Relaxed structures: Cmcm Sr3Sn2O7(100) on Fd-3m Si(110)

2 cells of Sr3Sn2O7(100) on 3 of Si(110), with [001] along [001]; the film is strained by −0.5% and −4.9% in the plane and +2.2% along its normal. The learned potential PET-MAD placed the film on the substrate, for up to three pairs of terminations. DFT then relaxed up to 6 Å on each side of the interface, with the rest of the substrate held and the rest of the film rigid, and the same atoms of each slab alone.

The interface (6 H, 56 O, 72 Si, 16 Sn and 24 Sr atoms), relaxed in r2SCAN+rVV10:
174
Lattice="0 5.431 0 -11.5209 0 0 0 0 57.6" pbc="T T F"
H -11.513 2.223 7.01
H -7.673 2.223 7.01
H -3.832 2.223 7.01
H -9.589 4.58 7.01
H -5.749 4.58 7.01
H -1.909 4.58 7.01
Si -9.593 0.02 8.226
Si -5.753 0.02 8.226
Si -1.913 0.02 8.226
Si -11.513 1.355 8.227
Si -7.672 1.355 8.227
Si -3.832 1.355 8.227
Si -11.515 2.723 10.126
Si -7.675 2.723 10.126
Si -3.834 2.723 10.126
Si -9.594 4.077 10.125
Si -5.754 4.077 10.125
Si -1.914 4.077 10.125
Si -9.599 0.004 12.04
Si -5.758 0.004 12.04
Si -1.918 0.004 12.04
Si -11.517 1.359 12.039
Si -7.677 1.359 12.039
Si -3.836 1.359 12.039
Si -7.681 2.716 13.953
Si -3.84 2.716 13.953
Si 0 2.716 13.953
Si -9.601 4.073 13.953
Si -5.76 4.073 13.953
Si -1.92 4.073 13.953
Si -9.601 0 15.874
Si -5.76 0 15.874
Si -1.92 0 15.874
Si -7.681 1.358 15.874
Si -3.84 1.358 15.874
Si 0 1.358 15.874
Si -7.681 2.716 17.794
Si -3.84 2.716 17.794
Si 0 2.716 17.794
Si -9.601 4.073 17.794
Si -5.76 4.073 17.794
Si -1.92 4.073 17.794
Si -9.601 0 19.714
Si -5.76 0 19.714
Si -1.92 0 19.714
Si -7.681 1.358 19.714
Si -3.84 1.358 19.714
Si 0 1.358 19.714
Si -7.681 2.716 21.634
Si -3.84 2.716 21.634
Si 0 2.716 21.634
Si -9.601 4.073 21.634
Si -5.76 4.073 21.634
Si -1.92 4.073 21.634
Si -9.601 0 23.554
Si -5.76 0 23.554
Si -1.92 0 23.554
Si -7.681 1.358 23.554
Si -3.84 1.358 23.554
Si 0 1.358 23.554
Si -5.792 4.05 25.439
Si -11.466 2.729 25.459
Si -7.704 2.695 25.515
Si -3.864 2.714 25.464
Si -1.908 4.038 25.476
Si -9.573 4.107 25.518
Si -1.885 0.169 27.283
Si -3.911 1.303 27.335
Si -5.844 5.405 27.331
Si -11.424 1.372 27.361
Si -7.696 1.387 27.496
Si -9.557 5.387 27.531
Si -1.864 3.758 28.585
Si -3.807 2.774 29.114
Si -0.024 2.624 29.314
Si -5.699 4.117 29.255
Si -7.646 2.657 29.528
Si -9.653 4.016 29.506
O -5.521 5.077 30.559
O -7.675 1.958 31.064
O -9.772 4.645 31.067
Sr -4.564 1.472 31.777
Sr -10.14 1.563 31.838
Sr -1.597 4.342 31.81
Sr -7.35 4.477 31.967
O -2.162 1.289 32.093
O -0.26 3.048 33.424
O -11.433 0.332 33.556
O -5.829 0.419 33.6
O -6.269 3.197 33.767
O -9.079 2.643 33.934
Sn -4.281 4.215 33.859
Sn -1.588 1.506 33.994
Sn -10.292 4.235 34.031
O -8.623 5.411 33.987
Sn -7.336 1.591 34.054
O -2.833 0.071 34.622
O -2.993 2.778 34.617
Sr -4.41 1.446 36.038
O -7.05 1.505 36.045
O -10.515 4.213 36.02
Sr -7.231 4.24 36
O -4.851 4.246 36.028
Sr -10.131 1.478 36.063
O -0.987 1.542 36.053
Sr -1.584 4.169 36.131
O -8.743 0.142 37.778
O -2.983 0.142 37.778
O -8.736 2.858 37.78
O -2.976 2.858 37.78
Sn -7.297 1.497 38.097
Sn -1.537 1.497 38.097
Sn -10.183 4.21 38.098
Sn -4.423 4.21 38.098
O -5.862 0.136 38.374
O -0.102 0.136 38.374
O -5.857 2.851 38.379
O -0.097 2.851 38.379
Sr -10.133 1.494 39.998
Sr -4.372 1.494 39.998
Sr -7.348 4.212 39.997
Sr -1.587 4.212 39.997
O -7.61 1.491 40.162
O -1.85 1.491 40.162
O -9.869 4.216 40.163
O -4.109 4.216 40.163
O -10.493 1.494 42.418
O -4.733 1.494 42.418
O -6.988 4.212 42.418
O -1.228 4.212 42.418
Sr -7.25 1.495 42.583
Sr -1.49 1.495 42.583
Sr -10.23 4.215 42.582
Sr -4.47 4.215 42.582
O -8.737 0.142 44.204
O -2.977 0.142 44.204
O -8.743 2.857 44.2
O -2.983 2.857 44.2
Sn -10.177 1.498 44.483
Sn -4.417 1.498 44.483
Sn -7.304 4.21 44.483
Sn -1.544 4.21 44.483
O -5.857 0.136 44.8
O -0.097 0.136 44.8
O -5.863 2.852 44.801
O -0.102 2.852 44.801
O -9.78 1.497 46.529
Sr -7.279 1.496 46.523
O -4.019 1.497 46.529
Sr -1.518 1.496 46.523
Sr -10.2 4.214 46.521
O -7.7 4.205 46.53
Sr -4.44 4.214 46.521
O -1.94 4.205 46.53
O -5.87 0.146 48.236
O -0.109 0.146 48.236
O -5.848 2.861 48.24
O -0.087 2.861 48.24
Sn -10.174 1.493 48.579
Sn -4.413 1.493 48.579
Sn -7.303 4.207 48.58
Sn -1.543 4.207 48.58
O -8.749 0.124 48.866
O -2.989 0.124 48.866
O -8.73 2.841 48.875
O -2.97 2.841 48.875
Sr -7.208 1.486 50.453
Sr -1.448 1.486 50.453
Sr -10.267 4.209 50.451
Sr -4.506 4.209 50.451
O -10.515 1.485 50.61
O -4.755 1.485 50.61
O -6.965 4.212 50.61
O -1.205 4.212 50.61

The strained slab of Cmcm Sr3Sn2O7(100) alone (56 O, 16 Sn and 24 Sr atoms), relaxed in r2SCAN+rVV10:
96
Lattice="0 5.431 0 -11.5209 0 0 0 0 32" pbc="T T F"
O -7.956 1.598 6.66
O -2.197 1.598 6.66
O -10.364 4.311 6.661
O -4.604 4.313 6.658
Sr -10.478 1.492 6.789
Sr -4.723 1.49 6.792
Sr -7.836 4.204 6.791
Sr -2.081 4.208 6.785
O -5.958 2.592 8.561
O -0.191 2.584 8.566
O -6.601 5.309 8.559
O -0.846 5.302 8.559
Sn -7.706 1.56 8.71
Sn -1.943 1.56 8.709
Sn -10.617 4.274 8.709
Sn -4.855 4.275 8.71
O -9.449 0.496 8.925
O -3.69 0.498 8.922
O -8.87 3.213 8.924
O -3.111 3.213 8.921
Sr -10.613 1.621 10.793
O -7.378 1.562 10.774
Sr -4.851 1.623 10.793
O -1.62 1.56 10.774
O -10.945 4.274 10.775
Sr -7.711 4.34 10.793
O -5.185 4.274 10.774
Sr -1.95 4.339 10.794
O -9.165 0.237 12.509
O -3.405 0.237 12.509
O -9.158 2.953 12.511
O -3.398 2.953 12.511
Sn -7.719 1.592 12.829
Sn -1.959 1.592 12.829
Sn -10.605 4.305 12.829
Sn -4.845 4.305 12.829
O -6.284 0.231 13.105
O -0.523 0.231 13.105
O -6.279 2.946 13.11
O -0.519 2.946 13.11
Sr -10.555 1.589 14.729
Sr -4.794 1.589 14.729
Sr -7.77 4.307 14.728
Sr -2.009 4.307 14.728
O -8.032 1.586 14.893
O -2.272 1.586 14.893
O -10.291 4.311 14.894
O -4.531 4.311 14.894
O -10.915 1.589 17.149
O -5.155 1.589 17.149
O -7.41 4.307 17.149
O -1.649 4.307 17.149
Sr -7.672 1.59 17.314
Sr -1.912 1.59 17.314
Sr -10.652 4.31 17.314
Sr -4.891 4.31 17.314
O -9.159 0.237 18.935
O -3.399 0.237 18.935
O -9.165 2.952 18.931
O -3.405 2.952 18.931
Sn -10.599 1.593 19.214
Sn -4.838 1.593 19.214
Sn -7.726 4.305 19.214
Sn -1.966 4.305 19.214
O -6.279 0.231 19.531
O -0.519 0.231 19.531
O -6.285 2.946 19.532
O -0.524 2.946 19.532
O -10.201 1.592 21.26
Sr -7.701 1.591 21.254
O -4.441 1.592 21.26
Sr -1.94 1.591 21.254
Sr -10.622 4.309 21.252
O -8.122 4.3 21.261
Sr -4.862 4.309 21.252
O -2.362 4.3 21.261
O -6.292 0.241 22.968
O -0.531 0.241 22.968
O -6.27 2.956 22.971
O -0.509 2.956 22.971
Sn -10.596 1.587 23.31
Sn -4.835 1.587 23.31
Sn -7.725 4.302 23.311
Sn -1.965 4.302 23.311
O -9.171 0.219 23.597
O -3.411 0.219 23.597
O -9.152 2.936 23.607
O -3.392 2.936 23.607
Sr -7.63 1.581 25.184
Sr -1.87 1.581 25.184
Sr -10.688 4.303 25.182
Sr -4.928 4.303 25.182
O -10.937 1.58 25.341
O -5.176 1.58 25.341
O -7.388 4.307 25.342
O -1.627 4.307 25.342
